Relaxed structures: amorphous Al71Ba19Hf10 oxide

A learned potential made each cell by melting and quenching, and DFT then relaxed it at 0 K.

A cell of the glass, with its volume free (Al30Ba8Hf4O61), relaxed in r2SCAN+rVV10:
103
Lattice="11.1214 0 0 0 11.1214 0 0 0 11.1214" pbc="T T T"
Al 3.664 7.41 0.031
O 9.709 4.279 0.177
Al 10.572 5.831 0.155
O 4.995 8.555 0.165
O 9.677 1.568 0.433
O 2.078 8.097 0.371
O 5.806 3.036 0.619
O 4.682 0.36 0.721
O 1.27 3.24 0.713
Al 8.754 0.091 0.809
Ba 2.021 10.599 1.044
O 7.559 8.562 1.1
Ba 6.622 5.741 1.211
O 3.474 6.1 1.196
O 7.08 0.268 1.354
Al 5.82 1.511 1.437
Hf 10.726 2.768 1.686
O 0.341 6.171 1.75
Al 1.958 6.919 1.698
Hf 5.914 9.554 1.742
Ba 3.472 3.714 2.183
O 9.387 10.705 2.344
O 4.063 9.857 2.641
Ba 9.829 8.282 2.662
O 9.896 4.195 2.883
O 5.441 7.746 2.884
O 0.319 1.474 2.959
O 5.324 1.969 3.048
O 7.225 4.089 3.156
O 2.253 7.661 3.223
Al 0.08 5.303 3.282
O 7.929 6.595 3.399
Al 3.849 8.324 3.495
O 1.397 4.347 3.698
O 7.119 9.536 3.672
Al 8.352 10.908 3.772
Al 8.558 4.977 3.916
Al 6.633 2.714 3.997
O 7.693 1.328 4.217
Al 6.786 7.725 4.167
O 10.366 6.302 4.352
Al 0.912 0.95 4.527
Ba 4.33 0.28 4.744
O 2.353 1.953 4.678
O 3.798 4.626 4.712
O 1.344 10.376 4.669
O 9.428 10.384 5.109
O 3.775 8.818 5.191
Hf 2.159 3.725 5.426
O 5.856 7.096 5.491
O 6.132 3.216 5.631
O 8.866 4.437 5.564
O 0.21 8.447 5.708
Al 10.148 7.202 5.807
O 8.511 7.894 5.827
Al 2.022 8.745 5.75
Al 4.827 4.27 6.059
Al 11.105 10.242 6.105
O 0.082 0.988 6.163
Al 8.519 9.541 6.387
Al 4.38 7.403 6.455
O 0.456 3.568 6.636
O 2.59 7.265 6.656
O 7.076 10.397 6.742
Ba 8.006 1.818 6.798
Al 10.087 4.539 6.829
O 3.65 3.173 6.873
O 4.719 5.618 7.233
O 10.355 6.217 7.213
O 1.603 9.863 7.172
O 4.521 0.377 7.26
Ba 7.395 6.065 7.553
O 9.837 9.793 7.581
Al 5.626 10.207 7.646
Al 0.397 2.027 7.723
O 5.088 8.518 7.728
Al 3.72 1.805 7.945
O 2.017 1.329 8.128
O 9.103 3.936 8.147
O 10.008 1.217 8.562
Al 1.907 10.749 8.64
Ba 0.997 7.569 8.68
Al 4.334 5.243 8.954
Al 10.06 10.66 9.119
O 0.348 3.048 9.249
O 4.743 1.83 9.411
O 5.898 4.599 9.43
O 5.88 10.217 9.411
O 3.078 4.209 9.53
Al 5.53 8.367 9.506
O 7.545 2.233 9.633
O 4.246 6.912 9.595
O 7.188 7.748 9.563
O 0.546 10.354 9.678
Hf 9.43 2.884 9.801
O 3.186 10.511 9.763
Al 6.012 2.969 10.006
Al 4.682 0.171 10.109
Al 1.487 4.004 10.173
O 0.82 5.617 10.268
O 8.982 10.129 10.469
Al 8.354 8.403 10.682
O 9.662 7.28 11.002

A cell of the glass, with its volume free (Al28Ba8Hf4O58), relaxed in r2SCAN+rVV10:
98
Lattice="11.0145 0 0 0 11.0145 0 0 0 11.0145" pbc="T T T"
O 7.461 4.956 0.113
Al 10.339 7.82 0.149
Ba 6.887 7.946 0.186
O 4.062 7.741 0.305
O 6.275 1.251 0.37
O 10.546 4.238 0.424
Al 10.296 2.552 0.697
Al 4.684 0.375 0.817
O 5.187 4.555 1.029
O 3.014 10.499 1.037
O 8.493 10.902 1.005
O 0.667 1.459 1.149
O 9.396 6.721 1.214
Ba 2.064 5.366 1.274
Al 3.713 8.952 1.454
O 5.367 9.824 1.549
Al 7.391 1.496 1.746
O 8.938 2.318 1.8
Al 7.036 4.792 1.834
O 10.695 8.957 1.827
O 4.271 1.6 2.044
Al 4.865 3.279 2.146
O 6.729 6.435 2.327
Al 9.355 10.071 2.305
O 6.616 3.131 2.47
O 8.721 4.793 2.817
O 2.743 8.243 2.771
Al 0.318 1.324 2.932
Al 9.724 6.236 2.903
O 7.947 9.134 2.91
Al 0.921 8.301 2.972
O 3.481 3.794 3.095
O 7.128 0.666 3.257
O 10.853 2.942 3.348
O 0.387 6.632 3.26
O 10.162 0.12 3.434
Al 9.068 3.173 3.369
Al 7.415 7.541 3.41
Al 3.469 1.096 3.506
Hf 6.097 10.093 3.557
O 4.045 10.406 3.65
O 1.765 0.873 3.845
O 5.923 8.088 4.122
O 8.818 7.036 4.34
Al 3.201 9.021 4.492
O 1.317 9.146 4.552
Al 3.789 3.827 4.809
O 4.167 1.945 4.928
O 8.553 2.897 4.998
O 5.105 4.985 5.052
Al 5.289 6.723 5.134
Al 1.469 10.781 5.263
O 3.844 7.693 5.476
O 5.94 10.592 5.562
Ba 8.643 0.473 5.778
Ba 0.05 3.679 5.806
O 2.55 4.213 5.916
O 3.094 10.423 5.911
Al 4.513 0.539 6.013
Al 8.446 7.128 6.141
O 6.703 6.776 6.231
O 0.41 0.486 6.338
Ba 1.601 6.756 6.391
Ba 7.054 4.151 6.723
O 9.383 5.827 6.805
O 8.642 8.592 7.086
O 4.798 1.142 7.593
O 10.029 2.26 7.561
Ba 5.56 8.822 7.641
Al 0.056 0.903 7.982
O 0.72 5.048 8.061
O 0.297 8.135 8.13
Ba 2.803 3.521 8.377
Al 10.142 5.591 8.395
Al 9.799 8.928 8.372
O 9.811 10.72 8.398
O 7.674 1.645 8.7
O 3.041 7.721 8.677
Al 9.091 2.661 8.933
O 1.279 1.554 9.054
O 9.018 4.356 9.106
O 5.613 3.453 9.202
Hf 5.73 1.461 9.291
Al 1.526 8.289 9.398
O 5.666 6.464 9.475
O 6.639 10.383 9.467
O 9.732 6.604 9.794
O 1.397 9.977 9.783
Al 3.953 6.812 9.856
Hf 8.472 10.99 10.023
O 3.568 5.144 10.136
O 9.323 9.043 10.174
O 3.913 1.046 10.307
O 9.643 1.729 10.304
Al 5.557 4.826 10.319
Hf 1.919 0.538 10.664
Al 9.191 5.241 10.834
O 1.038 7.5 10.902

A cell of the glass, with its volume free (Al28Ba7Hf4O57), relaxed in r2SCAN+rVV10:
96
Lattice="10.9531 0 0 0 10.9531 0 0 0 10.9531" pbc="T T T"
O 6.339 2.685 0.022
O 5.927 8.39 0.037
Al 4.188 8.235 0.071
Al 6.884 6.86 0.176
O 1.317 8.451 0.153
O 6.336 0.166 0.417
O 7.83 5.162 0.416
Al 0.204 0.464 0.745
O 9.424 0.11 0.792
O 8.515 7.563 0.946
Al 5.362 1.512 1.046
O 3.681 2.054 0.99
O 0.588 2.163 1.256
Al 10.097 3.219 1.336
O 10.417 5.008 1.483
Al 8.903 5.984 1.57
O 5.866 6.448 1.677
O 3.459 7.828 1.691
O 1.065 10.369 1.816
Al 1.767 8.616 1.931
O 2.141 4.702 1.973
Ba 7.167 9.25 2.244
Hf 2.354 2.753 2.318
O 6.048 1.569 2.648
O 9.06 2.73 2.629
O 0.798 7.213 2.722
Al 0.684 5.359 2.817
Al 4.595 6.93 2.77
Ba 6.413 4.11 2.891
O 8.31 5.702 3.144
O 0.587 3.603 3.587
O 2.329 9.367 3.637
Al 0.982 10.668 3.554
O 2.1 1.117 3.693
O 10.562 9.455 3.755
O 3.78 2.974 3.869
O 4.212 5.686 3.887
Al 10.152 2.489 3.957
O 5.125 8.174 4.038
Al 6.316 0.835 4.201
O 7.81 10.885 4.161
O 4.657 0.039 4.329
O 10.577 0.837 4.273
Al 10.881 7.784 4.28
Al 3.861 9.412 4.434
O 10.672 5.805 4.457
Al 3.498 1.391 4.686
Al 8.817 5.996 4.738
Al 9.439 10.482 4.652
O 9.063 7.746 4.792
Al 3.731 4.426 4.938
Al 0.296 4.36 5.387
O 9.917 3.223 5.522
O 6.321 1.881 5.594
O 2.085 4.313 5.614
O 0.854 8.088 5.708
Al 5.357 7.908 5.925
O 7.774 5.395 5.962
O 3.858 8.868 6.128
O 4.77 4.157 6.294
Al 8.547 8.498 6.326
O 3.559 1.605 6.4
O 6.822 8.701 6.401
O 9.299 10.078 6.354
Al 5.071 2.499 6.676
Ba 8.491 1.719 7.043
O 0.263 5.074 7.075
Al 2.023 4.966 7.249
O 2.905 6.45 7.18
O 5.361 6.739 7.246
Hf 2.036 8.26 7.186
O 9.013 7.217 7.466
Hf 7.095 5.882 7.806
Al 10.415 6.322 8.025
O 2.274 9.867 8.314
O 5.468 2.148 8.36
Al 4.133 5.942 8.451
O 0.651 7.507 8.502
O 7.721 3.955 8.701
O 2.777 4.441 8.712
Ba 5.761 9.904 8.862
Ba 2.727 1.686 8.958
O 5.486 4.991 9.066
O 8.103 0.3 9.174
Al 6.103 3.415 9.387
O 7.411 6.959 9.423
O 10.04 5.486 9.513
O 3.737 7.122 9.726
Ba 9.621 8.847 9.87
Al 8.764 4.463 10.042
O 0.883 0.163 10.141
Al 1.99 9.727 10.055
Ba 1.564 5.923 10.639
O 3.649 9.871 10.612
O 9.285 2.911 10.745
Hf 8.006 1.165 10.865

A cell of the glass, with its volume free (Al28Ba8Hf4O58), relaxed in r2SCAN+rVV10:
98
Lattice="11.0323 0 0 0 11.0323 0 0 0 11.0323" pbc="T T T"
O 5.546 4.474 0.006
O 7.744 6.566 0.032
Al 1.604 8.152 0.066
O 9.787 1.155 0.184
O 2.882 6.843 0.201
Al 8.368 0.083 0.341
Al 2.268 5.174 0.36
O 9.171 9.478 0.403
O 0.641 5.539 0.789
O 0.955 2.652 0.913
Al 4.437 7.442 0.888
Al 10.381 2.123 1.468
O 3.111 4.241 1.583
O 1.137 8.63 1.65
O 9.482 3.65 1.733
Al 4.905 4.26 1.68
O 7.224 8.321 1.706
O 4.442 8.978 1.651
O 7.453 0.514 1.775
O 5.136 6.194 1.844
Al 8.001 6.787 1.797
O 5.17 2.486 1.888
Hf 6.178 9.996 2.017
O 9.7 6.909 2.078
Al 1.968 3.058 2.303
Hf 10.631 5.082 2.425
Al 10.931 8.045 2.712
O 10.383 1.342 3.007
O 2.597 1.646 2.997
Al 4.304 1.634 3.148
O 4.966 0.028 3.339
O 7.456 6.06 3.283
O 9.928 9.382 3.298
O 1.006 4.038 3.378
Ba 7.762 2.65 3.516
Al 5.678 6.185 3.538
O 5.236 4.474 3.551
O 0.726 6.934 3.864
Ba 2.978 8.825 3.883
Al 10.553 10.95 3.945
O 6.89 9.609 4.026
O 9.853 5.16 4.398
Al 8.568 9.351 4.454
O 4.901 7.187 4.641
O 4.368 2.266 4.819
Al 8.509 6.186 4.783
O 0.948 10.467 4.809
Al 5.785 10.691 4.891
Al 4.303 4.034 4.956
O 9.129 10.924 5.107
Hf 0.799 5.235 5.29
O 8.783 7.845 5.28
O 2.756 4.676 5.379
O 6.545 1.092 5.515
Ba 1.886 1.609 5.785
O 7.388 5.533 5.894
O 4.563 9.965 5.858
O 8.434 2.684 6.004
O 0.253 3.566 6.344
Al 8.213 0.826 6.436
O 5.235 3.94 6.431
Al 5.393 2.101 6.52
Ba 6.232 7.801 6.726
Ba 0.233 8.867 6.72
O 0.823 6.356 6.904
Al 9.849 2.925 7.094
O 7.46 10.381 7.171
O 4.111 1.292 7.376
Hf 7.199 4.19 7.354
Al 4.04 10.579 7.397
O 9.685 1.184 7.525
O 2.311 10.367 7.715
Ba 3.379 5.424 7.844
O 6.499 2.367 7.94
O 3.88 7.765 7.956
O 9.021 4.108 8.127
O 6.387 5.571 8.581
O 5.202 10.024 8.731
Al 7.163 10.231 8.886
O 11.012 2.536 9.242
O 8.333 8.726 9.222
Al 9.924 1.105 9.329
Ba 10.689 5.433 9.268
Al 4.223 8.632 9.375
O 11.003 10.557 9.354
Al 1.823 10.677 9.368
O 8.169 0.493 9.61
O 2.215 4.175 9.94
O 2.411 1.168 9.977
O 0.234 7.946 9.977
Al 10.031 9.171 9.956
Ba 5.128 1.891 10.067
Al 1.422 2.583 10.203
O 2.701 9.289 10.193
Al 6.267 5.875 10.271
O 5.334 7.521 10.376
Al 7.66 8.476 10.934
O 6.67 9.995 10.88

A cell of the glass, with its volume free (Al30Ba8Hf4O61), relaxed in r2SCAN+rVV10:
103
Lattice="11.2231 0 0 0 11.2231 0 0 0 11.2231" pbc="T T T"
O 9.948 2.676 0.018
O 3.072 9.398 0.004
O 10.894 9.745 0.364
O 8.752 5.244 0.622
O 5.797 8.263 0.719
O 1.919 3.29 0.784
Al 4.661 9.639 0.804
Al 3.299 2.222 0.851
O 2.983 0.502 1.216
O 5.011 2.516 1.297
Al 7.356 8.703 1.427
Al 9.361 2.239 1.571
O 7.603 2.543 1.604
Al 10.866 10.707 1.765
Al 7.86 5.647 2.026
O 9.53 0.603 2.12
O 6.238 5.1 2.14
Al 1.068 3.83 2.186
Al 6.194 3.362 2.344
O 0.99 5.579 2.282
O 8.173 7.395 2.319
O 4.296 9.807 2.509
O 7.285 10.049 2.536
O 0.939 0.247 2.609
O 10.521 3.242 2.6
Al 2.661 10.571 2.689
O 10.124 9.593 2.995
Ba 4.397 7.18 3.107
O 1.809 9.054 3.185
Al 8.725 10.681 3.225
O 2.027 3.028 3.437
O 8.847 5.377 3.552
Al 1.513 1.42 3.792
Al 0.991 6.176 3.905
Al 9.113 7.164 3.87
O 6.228 3.018 4.04
Al 9.979 4.129 4.018
Al 0.287 9.063 3.974
O 10.892 7.389 4.101
O 2.922 0.417 4.206
Ba 5.553 11.043 4.447
O 0.147 4.875 4.792
O 2.498 6.462 4.757
O 8.712 0.008 4.874
O 0.215 1.525 4.984
O 8.254 7.906 5.14
O 6.344 5.664 5.288
O 5.331 8.353 5.292
O 9.215 3.23 5.358
Al 10.338 0.178 5.514
O 0.079 9.953 5.48
Ba 3.698 3.612 5.604
Hf 7.158 3.899 5.634
Al 6.723 7.311 5.744
Al 10.645 2.534 6.261
Al 2.64 6.848 6.502
O 6.071 2.666 6.624
Al 0.044 5.273 6.552
O 9.648 5.846 6.723
Ba 2.289 11.025 6.854
O 0.996 6.624 7.022
O 10.18 1.048 7.05
O 0.34 3.667 7.143
Al 5.028 8.748 7.069
O 3.759 5.702 7.2
O 3.214 8.405 7.184
Ba 10.089 8.375 7.239
O 5.286 10.503 7.155
O 6.549 7.77 7.44
Ba 7.648 0.789 7.491
O 3.072 2.069 7.491
O 7.495 4.553 7.73
Al 8.88 5.511 8.218
Al 4.184 2.175 8.792
Al 4.149 5.616 8.898
O 4.659 3.878 9.024
O 5.689 1.252 9.145
Al 6.375 4.32 9.053
O 8.581 7.029 9.069
O 4.93 8.677 9.086
O 7.054 9.95 9.131
O 9.768 10.28 9.129
Al 5.281 10.589 9.07
O 3.457 10.682 9.095
O 0.902 8.858 9.173
O 9.821 4.641 9.389
Hf 2.867 8.49 9.402
O 5.845 5.992 9.495
Hf 6.794 7.847 9.529
Ba 0.796 2.853 9.616
O 2.985 6.563 9.766
Al 0.08 10.214 9.954
O 1.13 0.339 10.089
O 7.248 3.33 10.209
Al 8.422 10.26 10.213
O 3.39 1.823 10.343
Al 2.795 0.063 10.651
Al 8.894 3.935 10.691
O 8.053 0.559 10.931
Hf 6.417 1.535 11.117
O 8.219 8.746 11.116
O 5.359 10.946 11.074
Ba 10.508 7.073 11.16

A cell of the glass, with its volume free (Al28Ba7Hf4O57), relaxed in r2SCAN+rVV10:
96
Lattice="10.7397 0 0 0 10.7397 0 0 0 10.7397" pbc="T T T"
Al 10.554 5.611 0.262
Al 7.849 1.832 0.51
O 3.503 5.881 0.473
O 9.388 9.444 0.646
O 3.626 0.006 0.981
O 8.21 3.639 0.961
O 0.208 3.939 0.998
Al 2.405 9.463 1.036
O 2.961 2.837 1.132
O 9.276 6.518 1.076
O 0.96 10.432 1.107
Al 8.506 8.013 1.158
O 9.56 1.555 1.323
O 5.446 7.47 1.511
O 6.656 1.213 1.585
Al 10.107 10.649 1.734
Hf 2.149 4.591 1.811
O 0.949 6.239 1.811
Al 3.773 6.94 1.899
Al 3.314 1.343 2.029
Al 9.548 3.375 2.092
O 2.871 8.349 2.323
O 7.76 8.648 2.606
Ba 6.374 4.723 2.8
O 3.663 5.533 2.921
Al 6.095 8.301 2.994
Al 6.076 0.596 3.062
O 2.089 0.98 3.223
O 4.637 1.682 3.205
O 9.75 4.787 3.317
Al 10.686 6.298 3.258
O 5.319 9.789 3.343
O 9.519 10.454 3.429
O 1.576 3.875 3.497
O 8.603 2.734 3.664
O 9.484 7.349 3.998
Al 8.807 8.928 4.106
Al 1.487 2.286 4.152
O 6.103 7.036 4.155
Al 8.994 1.149 4.429
O 7.095 0.804 4.531
Ba 3.054 9.581 4.646
O 10.683 1.957 4.815
Al 4.382 2.279 4.813
Al 8.981 4.132 4.771
O 0.908 6.561 4.752
O 5.235 3.748 4.953
O 7.487 4.995 5.172
Ba 3.007 5.354 5.331
O 2.734 2.573 5.37
O 7.681 8.832 5.507
Al 7.134 6.931 5.615
Al 10.296 7.17 5.786
O 10.252 8.944 5.954
O 4.698 1.094 6.107
O 9.159 0.649 6.168
Al 6.48 0.866 6.202
O 9.694 3.991 6.41
O 8.69 6.696 6.552
Hf 6.231 4.251 6.709
O 5.705 6.399 6.74
Al 8.724 9.695 6.788
Hf 10.514 2.106 6.893
O 7.017 2.372 7
O 3.668 8.619 6.957
O 1.389 0.991 7.355
Hf 3.084 2.214 7.428
O 0.187 6.242 7.356
O 4.429 3.767 7.56
O 7.114 10.658 7.552
Al 9.226 5.375 7.67
Al 4.443 7.249 7.653
O 1.518 3.606 7.894
Ba 1.151 9.127 8.036
O 7.56 4.798 8.151
O 2.961 6.241 8.154
Al 1.372 5.346 8.265
O 9.304 9.319 8.423
Al 7.771 1.513 8.488
O 9.516 1.891 8.553
O 3.586 1.482 9.13
O 4.832 7.436 9.388
O 9.564 5.05 9.513
Ba 5.024 10.215 9.646
O 7.161 2.722 9.732
O 1.259 5.915 9.936
Al 2.883 6.861 9.896
Al 8.462 9.596 9.876
O 7.767 0.431 10.011
Al 7.898 4.421 9.969
Ba 4.741 3.628 10.129
Ba 0.925 1.85 10.256
O 2.513 8.539 10.261
O 7.361 8.268 10.472
O 6.584 5.431 10.647
Al 6.059 7.055 10.583
